Relaxed structures from a DFT study of SiMe2Cl2 adsorbed on Ru(0001), with a quarter layer of O in hcp hollows (2×2)

They can include metastable forms and reference structures, such as a clean host or a free molecule. Learned potentials proposed many of the starting structures, and made any amorphous part.

A slab (C2Cl2H6O4Ru64Si), relaxed in r2SCAN+rVV10 with the first 32 atoms held:
79
Lattice="10.788 0 0 -5.394 9.3427 0 0 0 28" pbc="T T F"
Ru 0 1.557 5
Ru 2.697 1.557 5
Ru 5.394 1.557 5
Ru 8.091 1.557 5
Ru -1.349 3.893 5
Ru 1.349 3.893 5
Ru 4.045 3.893 5
Ru 6.743 3.893 5
Ru -2.697 6.229 5
Ru 0 6.229 5
Ru 2.697 6.229 5
Ru 5.394 6.229 5
Ru -4.045 8.564 5
Ru -1.349 8.564 5
Ru 1.349 8.564 5
Ru 4.045 8.564 5
Ru 1.349 0.779 7.126
Ru 4.045 0.779 7.126
Ru 6.743 0.779 7.126
Ru 9.44 0.779 7.126
Ru 0 3.114 7.126
Ru 2.697 3.114 7.126
Ru 5.394 3.114 7.126
Ru 8.091 3.114 7.126
Ru -1.349 5.45 7.126
Ru 1.349 5.45 7.126
Ru 4.045 5.45 7.126
Ru 6.743 5.45 7.126
Ru -2.697 7.786 7.126
Ru 0 7.786 7.126
Ru 2.697 7.786 7.126
Ru 5.394 7.786 7.126
Ru 0.007 1.553 9.214
Ru 5.401 1.554 9.214
Ru -2.691 6.225 9.213
Ru 2.704 6.225 9.215
Ru 2.703 1.531 9.276
Ru 8.096 1.528 9.27
Ru -1.321 3.905 9.271
Ru 1.326 3.907 9.273
Ru 4.069 3.901 9.277
Ru 6.716 3.908 9.269
Ru 0.005 6.199 9.273
Ru 5.399 6.199 9.273
Ru -4.017 8.574 9.272
Ru -1.374 8.579 9.27
Ru 1.377 8.575 9.271
Ru 4.021 8.579 9.267
Ru 2.688 3.11 11.314
Ru 8.091 3.114 11.265
Ru -0.011 3.202 11.349
Ru 0 7.787 11.267
Ru 5.393 7.787 11.265
Ru 1.428 0.719 11.352
Ru 3.974 0.723 11.357
Ru 6.829 0.73 11.362
Ru 9.363 0.735 11.361
Ru 5.408 3.202 11.355
Ru -1.266 5.402 11.363
Ru 1.265 5.416 11.357
Ru 4.137 5.413 11.357
Ru 6.667 5.407 11.363
Ru -2.697 7.872 11.363
Ru 2.697 7.876 11.361
O 0.011 1.556 12.499
O 5.401 1.552 12.487
O -2.689 6.225 12.499
O 2.703 6.228 12.486
Cl 2.909 3.237 13.862
H 1.01 0.304 14.341
H -0.592 3.111 14.297
H 2.543 0.253 15.235
C 1.527 0.649 15.238
C -0.043 3.4 15.195
H 0.132 4.477 15.172
Si 1.551 2.488 15.323
H 1.006 0.257 16.115
H -0.656 3.17 16.07
Cl 2.487 3.056 17.062

A slab (C2Cl2H6O4Ru64Si), relaxed in r2SCAN+rVV10 with the first 32 atoms held:
79
Lattice="10.788 0 0 -5.394 9.3427 0 0 0 28" pbc="T T F"
Ru 0 1.557 5
Ru 2.697 1.557 5
Ru 5.394 1.557 5
Ru 8.091 1.557 5
Ru -1.349 3.893 5
Ru 1.349 3.893 5
Ru 4.045 3.893 5
Ru 6.743 3.893 5
Ru -2.697 6.229 5
Ru 0 6.229 5
Ru 2.697 6.229 5
Ru 5.394 6.229 5
Ru -4.045 8.564 5
Ru -1.349 8.564 5
Ru 1.349 8.564 5
Ru 4.045 8.564 5
Ru 1.349 0.779 7.126
Ru 4.045 0.779 7.126
Ru 6.743 0.779 7.126
Ru 9.44 0.779 7.126
Ru 0 3.114 7.126
Ru 2.697 3.114 7.126
Ru 5.394 3.114 7.126
Ru 8.091 3.114 7.126
Ru -1.349 5.45 7.126
Ru 1.349 5.45 7.126
Ru 4.045 5.45 7.126
Ru 6.743 5.45 7.126
Ru -2.697 7.786 7.126
Ru 0 7.786 7.126
Ru 2.697 7.786 7.126
Ru 5.394 7.786 7.126
Ru 0.007 1.554 9.213
Ru 5.402 1.553 9.214
Ru -2.689 6.224 9.213
Ru 2.704 6.225 9.215
Ru 2.702 1.528 9.272
Ru 8.098 1.527 9.274
Ru -1.319 3.902 9.274
Ru 1.323 3.908 9.269
Ru 4.074 3.904 9.27
Ru 6.718 3.907 9.266
Ru 0.006 6.204 9.279
Ru 5.399 6.199 9.27
Ru -4.017 8.574 9.272
Ru -1.372 8.578 9.27
Ru 1.373 8.572 9.28
Ru 4.019 8.579 9.269
Ru 2.698 3.115 11.266
Ru 8.09 3.115 11.265
Ru -0.009 7.79 11.316
Ru 5.394 7.785 11.265
Ru 1.432 0.73 11.362
Ru 3.965 0.746 11.353
Ru 6.839 0.738 11.356
Ru 9.367 0.735 11.364
Ru 0.002 3.2 11.364
Ru 5.395 3.204 11.359
Ru -1.265 5.388 11.355
Ru 1.28 5.396 11.357
Ru 4.132 5.401 11.363
Ru 6.666 5.405 11.359
Ru -2.709 7.873 11.352
Ru 2.71 7.872 11.357
O 0.011 1.552 12.501
O 5.412 1.553 12.485
O -2.683 6.217 12.485
O 2.704 6.225 12.491
Cl 0.105 7.736 13.9
H 3.261 1.156 14.175
H -3.441 7.714 14.395
H 4.777 1.502 15.02
C 3.836 0.958 15.085
H -2.633 6.417 15.282
C -2.844 7.486 15.28
Si -1.305 8.493 15.312
H 3.264 1.328 15.94
H -3.428 7.734 16.171
Cl -0.308 8.158 17.075

A slab (C2Cl2H6O4Ru64Si), relaxed in r2SCAN+rVV10 with the first 32 atoms held:
79
Lattice="10.788 0 0 -5.394 9.3427 0 0 0 28" pbc="T T F"
Ru 0 1.557 5
Ru 2.697 1.557 5
Ru 5.394 1.557 5
Ru 8.091 1.557 5
Ru -1.349 3.893 5
Ru 1.349 3.893 5
Ru 4.045 3.893 5
Ru 6.743 3.893 5
Ru -2.697 6.229 5
Ru 0 6.229 5
Ru 2.697 6.229 5
Ru 5.394 6.229 5
Ru -4.045 8.564 5
Ru -1.349 8.564 5
Ru 1.349 8.564 5
Ru 4.045 8.564 5
Ru 1.349 0.779 7.126
Ru 4.045 0.779 7.126
Ru 6.743 0.779 7.126
Ru 9.44 0.779 7.126
Ru 0 3.114 7.126
Ru 2.697 3.114 7.126
Ru 5.394 3.114 7.126
Ru 8.091 3.114 7.126
Ru -1.349 5.45 7.126
Ru 1.349 5.45 7.126
Ru 4.045 5.45 7.126
Ru 6.743 5.45 7.126
Ru -2.697 7.786 7.126
Ru 0 7.786 7.126
Ru 2.697 7.786 7.126
Ru 5.394 7.786 7.126
Ru 0.007 1.554 9.214
Ru 5.401 1.554 9.213
Ru -2.69 6.225 9.213
Ru 2.704 6.225 9.215
Ru 2.702 1.529 9.274
Ru 8.096 1.528 9.269
Ru -1.32 3.905 9.273
Ru 1.328 3.906 9.276
Ru 4.068 3.902 9.279
Ru 6.717 3.909 9.269
Ru 0.005 6.198 9.272
Ru 5.399 6.199 9.273
Ru -4.018 8.574 9.273
Ru -1.373 8.579 9.269
Ru 1.377 8.575 9.27
Ru 4.02 8.579 9.267
Ru 2.696 3.105 11.317
Ru 8.09 3.114 11.265
Ru 0 7.787 11.265
Ru 5.393 7.787 11.266
Ru 1.426 0.719 11.354
Ru 3.976 0.724 11.352
Ru 6.828 0.73 11.36
Ru 9.362 0.735 11.359
Ru -0.012 3.207 11.353
Ru 5.407 3.207 11.353
Ru -1.265 5.404 11.364
Ru 1.268 5.417 11.357
Ru 4.135 5.412 11.359
Ru 6.668 5.409 11.364
Ru -2.697 7.872 11.363
Ru 2.697 7.876 11.363
O 0.003 1.563 12.485
O 5.403 1.564 12.485
O -2.691 6.228 12.501
O 2.704 6.226 12.491
Cl 2.681 3.235 13.898
H 4.305 0.072 14.338
H -4.15 9.315 14.262
H 0.279 1.198 15.099
C 1.189 0.601 15.155
C 4.282 0.712 15.223
H 5.147 1.373 15.19
Si 2.697 1.641 15.315
H -4.258 9.293 16.032
H 4.352 0.078 16.111
Cl 2.619 2.692 17.077

A slab (C2Cl2H6O4Ru64Si), relaxed in r2SCAN+rVV10 with the first 32 atoms held:
79
Lattice="10.788 0 0 -5.394 9.3427 0 0 0 28" pbc="T T F"
Ru 0 1.557 5
Ru 2.697 1.557 5
Ru 5.394 1.557 5
Ru 8.091 1.557 5
Ru -1.349 3.893 5
Ru 1.349 3.893 5
Ru 4.045 3.893 5
Ru 6.743 3.893 5
Ru -2.697 6.229 5
Ru 0 6.229 5
Ru 2.697 6.229 5
Ru 5.394 6.229 5
Ru -4.045 8.564 5
Ru -1.349 8.564 5
Ru 1.349 8.564 5
Ru 4.045 8.564 5
Ru 1.349 0.779 7.126
Ru 4.045 0.779 7.126
Ru 6.743 0.779 7.126
Ru 9.44 0.779 7.126
Ru 0 3.114 7.126
Ru 2.697 3.114 7.126
Ru 5.394 3.114 7.126
Ru 8.091 3.114 7.126
Ru -1.349 5.45 7.126
Ru 1.349 5.45 7.126
Ru 4.045 5.45 7.126
Ru 6.743 5.45 7.126
Ru -2.697 7.786 7.126
Ru 0 7.786 7.126
Ru 2.697 7.786 7.126
Ru 5.394 7.786 7.126
Ru 0.009 1.552 9.218
Ru 5.4 1.553 9.215
Ru -2.691 6.226 9.216
Ru 2.704 6.224 9.214
Ru 2.702 1.528 9.275
Ru 8.096 1.527 9.27
Ru -1.321 3.905 9.27
Ru 1.324 3.908 9.273
Ru 4.073 3.903 9.274
Ru 6.716 3.909 9.268
Ru 0.005 6.199 9.272
Ru 5.399 6.199 9.274
Ru -4.018 8.575 9.271
Ru -1.374 8.58 9.266
Ru 1.377 8.575 9.271
Ru 4.02 8.579 9.269
Ru 2.697 3.115 11.299
Ru 8.09 3.114 11.264
Ru 0 7.786 11.264
Ru 5.392 7.786 11.266
Ru 1.43 0.719 11.363
Ru 3.976 0.724 11.353
Ru 6.827 0.73 11.364
Ru 9.359 0.735 11.362
Ru -0.015 3.204 11.351
Ru 5.406 3.203 11.354
Ru -1.265 5.402 11.364
Ru 1.268 5.416 11.356
Ru 4.134 5.408 11.359
Ru 6.667 5.406 11.363
Ru -2.695 7.87 11.357
Ru 2.696 7.873 11.364
O 0 1.562 12.493
O 5.396 1.556 12.494
O -2.691 6.225 12.495
O 2.703 6.22 12.495
H 2.011 3.105 13.268
H 3.724 2.719 13.823
C 2.749 3.119 14.107
H 2.856 4.158 14.422
Cl 2.115 0.084 14.775
H -0.387 2.302 14.892
Si 1.977 2.042 15.414
C 0.221 2.456 15.785
H 0.137 3.5 16.096
H -0.166 1.825 16.586
Cl 3.124 2.216 17.107

A slab (C2Cl2H6O4Ru64Si), relaxed in r2SCAN+rVV10 with the first 32 atoms held:
79
Lattice="10.788 0 0 -5.394 9.3427 0 0 0 28" pbc="T T F"
Ru 0 1.557 5
Ru 2.697 1.557 5
Ru 5.394 1.557 5
Ru 8.091 1.557 5
Ru -1.349 3.893 5
Ru 1.349 3.893 5
Ru 4.045 3.893 5
Ru 6.743 3.893 5
Ru -2.697 6.229 5
Ru 0 6.229 5
Ru 2.697 6.229 5
Ru 5.394 6.229 5
Ru -4.045 8.564 5
Ru -1.349 8.564 5
Ru 1.349 8.564 5
Ru 4.045 8.564 5
Ru 1.349 0.779 7.126
Ru 4.045 0.779 7.126
Ru 6.743 0.779 7.126
Ru 9.44 0.779 7.126
Ru 0 3.114 7.126
Ru 2.697 3.114 7.126
Ru 5.394 3.114 7.126
Ru 8.091 3.114 7.126
Ru -1.349 5.45 7.126
Ru 1.349 5.45 7.126
Ru 4.045 5.45 7.126
Ru 6.743 5.45 7.126
Ru -2.697 7.786 7.126
Ru 0 7.786 7.126
Ru 2.697 7.786 7.126
Ru 5.394 7.786 7.126
Ru 0.006 1.549 9.235
Ru 2.71 1.542 9.234
Ru 5.4 1.548 9.225
Ru -2.689 6.235 9.215
Ru 2.695 6.23 9.215
Ru -4.031 8.561 9.241
Ru 8.094 1.537 9.258
Ru -1.334 3.909 9.262
Ru 1.334 3.918 9.263
Ru 4.057 3.905 9.283
Ru 6.722 3.909 9.27
Ru 0.008 6.198 9.282
Ru 5.395 6.211 9.277
Ru -1.359 8.579 9.267
Ru 1.381 8.573 9.277
Ru 4.021 8.566 9.254
Ru 1.4 0.735 11.28
Ru 6.849 0.719 11.349
Ru 9.43 0.784 11.336
Ru -0.029 3.127 11.319
Ru 2.667 3.085 11.287
Ru 8.081 3.126 11.285
Ru 5.389 3.217 11.345
Ru -2.698 7.835 11.327
Ru 0.001 7.791 11.274
Ru 5.398 7.821 11.263
Ru 3.979 0.735 11.394
Ru -1.257 5.417 11.359
Ru 1.268 5.415 11.364
Ru 4.123 5.413 11.367
Ru 6.649 5.43 11.358
Ru 2.696 7.872 11.362
O 5.478 1.562 12.455
O -2.683 6.226 12.49
O 2.698 6.229 12.501
O -0.513 1.847 12.984
Cl 2.582 1.702 13.308
Cl 7.836 3.283 13.85
Si -1.188 2.21 14.411
H 8.361 0.116 14.653
H 0.113 4.249 14.754
C 9.031 0.695 15.294
C -0.153 3.391 15.376
H 9.889 0.066 15.543
H 0.772 2.903 15.695
H 8.502 0.939 16.217
H -0.678 3.753 16.261

A slab (C2Cl2H6O4Ru64Si), relaxed in rev-vdW-DF2 with the first 32 atoms held:
79
Lattice="10.8452 0 0 -5.4226 9.3922 0 0 0 28.1484" pbc="T T F"
Ru 0 1.565 5.027
Ru 2.711 1.565 5.027
Ru 5.423 1.565 5.027
Ru 8.134 1.565 5.027
Ru -1.356 3.914 5.027
Ru 1.356 3.914 5.027
Ru 4.066 3.914 5.027
Ru 6.779 3.914 5.027
Ru -2.711 6.262 5.027
Ru 0 6.262 5.027
Ru 2.711 6.262 5.027
Ru 5.423 6.262 5.027
Ru -4.066 8.609 5.027
Ru -1.356 8.609 5.027
Ru 1.356 8.609 5.027
Ru 4.066 8.609 5.027
Ru 1.356 0.783 7.164
Ru 4.066 0.783 7.164
Ru 6.779 0.783 7.164
Ru 9.49 0.783 7.164
Ru 0 3.131 7.164
Ru 2.711 3.131 7.164
Ru 5.423 3.131 7.164
Ru 8.134 3.131 7.164
Ru -1.356 5.479 7.164
Ru 1.356 5.479 7.164
Ru 4.066 5.479 7.164
Ru 6.779 5.479 7.164
Ru -2.711 7.827 7.164
Ru 0 7.827 7.164
Ru 2.711 7.827 7.164
Ru 5.423 7.827 7.164
Ru 2.716 1.541 9.323
Ru 8.138 1.538 9.316
Ru 0.006 1.562 9.264
Ru 5.429 1.562 9.265
Ru -1.33 3.925 9.317
Ru 1.335 3.927 9.321
Ru 4.088 3.921 9.325
Ru 6.754 3.927 9.316
Ru 0.004 6.234 9.32
Ru 5.426 6.234 9.319
Ru -2.705 6.258 9.264
Ru 2.718 6.258 9.265
Ru -4.041 8.619 9.318
Ru -1.379 8.624 9.317
Ru 1.382 8.62 9.317
Ru 4.044 8.623 9.313
Ru 8.134 3.13 11.326
Ru 0 7.828 11.328
Ru 5.422 7.828 11.327
Ru 1.432 0.724 11.411
Ru 3.997 0.728 11.416
Ru 6.864 0.734 11.421
Ru 9.415 0.741 11.421
Ru 2.702 3.126 11.379
Ru -0.013 3.216 11.408
Ru 5.436 3.216 11.414
Ru -1.275 5.431 11.423
Ru 1.273 5.447 11.416
Ru 4.157 5.443 11.416
Ru 6.705 5.437 11.422
Ru -2.713 7.91 11.422
Ru 2.711 7.915 11.421
O 0.011 1.564 12.566
O 5.43 1.559 12.553
O -2.704 6.258 12.566
O 2.716 6.261 12.554
Cl 2.949 3.264 13.931
H 1.065 0.312 14.428
H -0.555 3.127 14.415
H 2.609 0.253 15.332
C 1.585 0.653 15.334
C -0.002 3.412 15.32
H 0.167 4.498 15.31
Si 1.607 2.502 15.426
H 1.057 0.256 16.215
H -0.613 3.163 16.201
Cl 2.586 3.073 17.156

A slab (C2Cl2H6O4Ru64Si), relaxed in vdW-DF2 with the first 32 atoms held:
79
Lattice="11.1785 0 0 -5.5893 9.6809 0 0 0 29.0136" pbc="T T F"
Ru 0 1.613 5.181
Ru 2.795 1.613 5.181
Ru 5.589 1.613 5.181
Ru 8.384 1.613 5.181
Ru -1.398 4.034 5.181
Ru 1.398 4.034 5.181
Ru 4.191 4.034 5.181
Ru 6.987 4.034 5.181
Ru -2.795 6.455 5.181
Ru 0 6.455 5.181
Ru 2.795 6.455 5.181
Ru 5.589 6.455 5.181
Ru -4.191 8.874 5.181
Ru -1.398 8.874 5.181
Ru 1.398 8.874 5.181
Ru 4.191 8.874 5.181
Ru 1.398 0.807 7.384
Ru 4.191 0.807 7.384
Ru 6.987 0.807 7.384
Ru 9.782 0.807 7.384
Ru 0 3.227 7.384
Ru 2.795 3.227 7.384
Ru 5.589 3.227 7.384
Ru 8.384 3.227 7.384
Ru -1.398 5.647 7.384
Ru 1.398 5.647 7.384
Ru 4.191 5.647 7.384
Ru 6.987 5.647 7.384
Ru -2.795 8.068 7.384
Ru 0 8.068 7.384
Ru 2.795 8.068 7.384
Ru 5.589 8.068 7.384
Ru 0.006 1.61 9.541
Ru 5.595 1.611 9.542
Ru -2.789 6.451 9.54
Ru 2.801 6.451 9.542
Ru 2.8 1.585 9.616
Ru 8.389 1.58 9.607
Ru -1.367 4.048 9.607
Ru 1.373 4.05 9.611
Ru 4.217 4.044 9.618
Ru 6.956 4.051 9.604
Ru 0.004 6.42 9.61
Ru 5.593 6.42 9.609
Ru -4.161 8.887 9.607
Ru -1.427 8.892 9.605
Ru 1.429 8.887 9.608
Ru 4.163 8.892 9.602
Ru 2.785 3.224 11.714
Ru 8.383 3.227 11.666
Ru -0.001 8.069 11.668
Ru 5.587 8.07 11.666
Ru 1.489 0.74 11.767
Ru 4.107 0.744 11.772
Ru 7.086 0.75 11.778
Ru 9.693 0.757 11.778
Ru -0.013 3.329 11.763
Ru 5.602 3.329 11.77
Ru -1.303 5.592 11.779
Ru 1.301 5.607 11.772
Ru 4.296 5.602 11.773
Ru 6.9 5.598 11.778
Ru -2.797 8.166 11.778
Ru 2.794 8.172 11.777
O 0.012 1.613 12.911
O 5.595 1.608 12.894
O -2.786 6.45 12.909
O 2.8 6.451 12.895
Cl 3.011 3.343 14.541
H 1.058 0.448 14.944
H -0.494 3.24 14.892
C 0.001 3.526 15.823
H 0.164 4.605 15.821
H 2.538 0.306 15.92
C 1.538 0.742 15.879
Si 1.614 2.603 16.008
H 0.953 0.344 16.713
H -0.658 3.277 16.659
Cl 2.503 3.132 17.825

A slab (C2Cl2H6O4Ru64Si), relaxed in rev-vdW-DF2 with the first 32 atoms held:
79
Lattice="10.8452 0 0 -5.4226 9.3922 0 0 0 28.1484" pbc="T T F"
Ru 0 1.565 5.027
Ru 2.711 1.565 5.027
Ru 5.423 1.565 5.027
Ru 8.134 1.565 5.027
Ru -1.356 3.914 5.027
Ru 1.356 3.914 5.027
Ru 4.066 3.914 5.027
Ru 6.779 3.914 5.027
Ru -2.711 6.262 5.027
Ru 0 6.262 5.027
Ru 2.711 6.262 5.027
Ru 5.423 6.262 5.027
Ru -4.066 8.609 5.027
Ru -1.356 8.609 5.027
Ru 1.356 8.609 5.027
Ru 4.066 8.609 5.027
Ru 1.356 0.783 7.164
Ru 4.066 0.783 7.164
Ru 6.779 0.783 7.164
Ru 9.49 0.783 7.164
Ru 0 3.131 7.164
Ru 2.711 3.131 7.164
Ru 5.423 3.131 7.164
Ru 8.134 3.131 7.164
Ru -1.356 5.479 7.164
Ru 1.356 5.479 7.164
Ru 4.066 5.479 7.164
Ru 6.779 5.479 7.164
Ru -2.711 7.827 7.164
Ru 0 7.827 7.164
Ru 2.711 7.827 7.164
Ru 5.423 7.827 7.164
Ru 8.137 1.547 9.307
Ru 0.006 1.557 9.284
Ru 2.724 1.553 9.281
Ru 5.428 1.557 9.274
Ru -1.343 3.929 9.31
Ru 1.341 3.937 9.312
Ru 4.077 3.925 9.331
Ru 6.759 3.929 9.319
Ru 0.007 6.232 9.327
Ru 5.422 6.246 9.324
Ru -2.703 6.267 9.263
Ru 2.709 6.262 9.264
Ru -4.055 8.605 9.288
Ru -1.365 8.624 9.313
Ru 1.386 8.619 9.322
Ru 4.044 8.611 9.303
Ru 1.407 0.736 11.339
Ru 2.682 3.103 11.349
Ru 8.122 3.142 11.349
Ru 0.001 7.832 11.335
Ru 5.428 7.864 11.326
Ru 4.004 0.737 11.45
Ru 6.882 0.722 11.408
Ru 9.489 0.791 11.395
Ru -0.03 3.137 11.377
Ru 5.416 3.231 11.404
Ru -1.266 5.448 11.418
Ru 1.278 5.449 11.422
Ru 4.143 5.443 11.428
Ru 6.687 5.462 11.417
Ru -2.711 7.874 11.388
Ru 2.708 7.911 11.422
O 5.506 1.571 12.524
O -2.699 6.257 12.559
O 2.715 6.261 12.571
O -0.529 1.871 13.056
Cl 2.583 1.711 13.363
Cl 7.85 3.306 13.911
Si -1.208 2.249 14.492
H 8.431 0.121 14.757
H 0.051 4.338 14.812
C 9.08 0.732 15.402
C -0.175 3.463 15.439
H 9.954 0.125 15.686
H 0.777 2.995 15.734
H 8.525 0.993 16.314
H -0.694 3.805 16.346

A slab (C2Cl2H6O4Ru64Si), relaxed in vdW-DF2 with the first 32 atoms held:
79
Lattice="11.1785 0 0 -5.5893 9.6809 0 0 0 29.0136" pbc="T T F"
Ru 0 1.613 5.181
Ru 2.795 1.613 5.181
Ru 5.589 1.613 5.181
Ru 8.384 1.613 5.181
Ru -1.398 4.034 5.181
Ru 1.398 4.034 5.181
Ru 4.191 4.034 5.181
Ru 6.987 4.034 5.181
Ru -2.795 6.455 5.181
Ru 0 6.455 5.181
Ru 2.795 6.455 5.181
Ru 5.589 6.455 5.181
Ru -4.191 8.874 5.181
Ru -1.398 8.874 5.181
Ru 1.398 8.874 5.181
Ru 4.191 8.874 5.181
Ru 1.398 0.807 7.384
Ru 4.191 0.807 7.384
Ru 6.987 0.807 7.384
Ru 9.782 0.807 7.384
Ru 0 3.227 7.384
Ru 2.795 3.227 7.384
Ru 5.589 3.227 7.384
Ru 8.384 3.227 7.384
Ru -1.398 5.647 7.384
Ru 1.398 5.647 7.384
Ru 4.191 5.647 7.384
Ru 6.987 5.647 7.384
Ru -2.795 8.068 7.384
Ru 0 8.068 7.384
Ru 2.795 8.068 7.384
Ru 5.589 8.068 7.384
Ru 5.593 1.606 9.55
Ru -2.788 6.461 9.539
Ru 2.791 6.456 9.54
Ru 0.007 1.605 9.574
Ru 2.807 1.6 9.569
Ru 8.387 1.591 9.593
Ru 4.2 4.048 9.623
Ru -1.383 4.052 9.597
Ru 1.378 4.06 9.6
Ru 6.96 4.052 9.609
Ru 0.007 6.419 9.618
Ru 5.588 6.436 9.615
Ru -4.178 8.872 9.578
Ru -1.412 8.89 9.602
Ru 1.434 8.887 9.613
Ru 4.165 8.88 9.59
Ru 1.47 0.748 11.695
Ru 2.757 3.194 11.695
Ru 8.366 3.241 11.683
Ru -0.037 3.262 11.728
Ru -2.796 8.14 11.744
Ru 0.004 8.072 11.675
Ru 5.593 8.112 11.669
Ru 4.118 0.746 11.789
Ru 7.109 0.74 11.762
Ru 9.763 0.805 11.753
Ru 5.58 3.345 11.757
Ru -1.296 5.605 11.771
Ru 1.299 5.601 11.779
Ru 4.278 5.608 11.781
Ru 6.879 5.623 11.77
Ru 2.799 8.177 11.779
O 5.665 1.611 12.85
O -2.779 6.455 12.89
O 2.787 6.458 12.904
O -0.592 1.961 13.442
Cl 2.622 1.88 13.854
Cl 8.121 3.356 14.485
Si -1.194 2.312 14.929
H 8.833 0.145 15.284
H 0.063 4.421 15.258
C 9.522 0.76 15.866
C -0.13 3.532 15.863
H 10.422 0.171 16.067
H 0.831 3.075 16.113
H 9.048 1.002 16.82
H -0.62 3.845 16.789
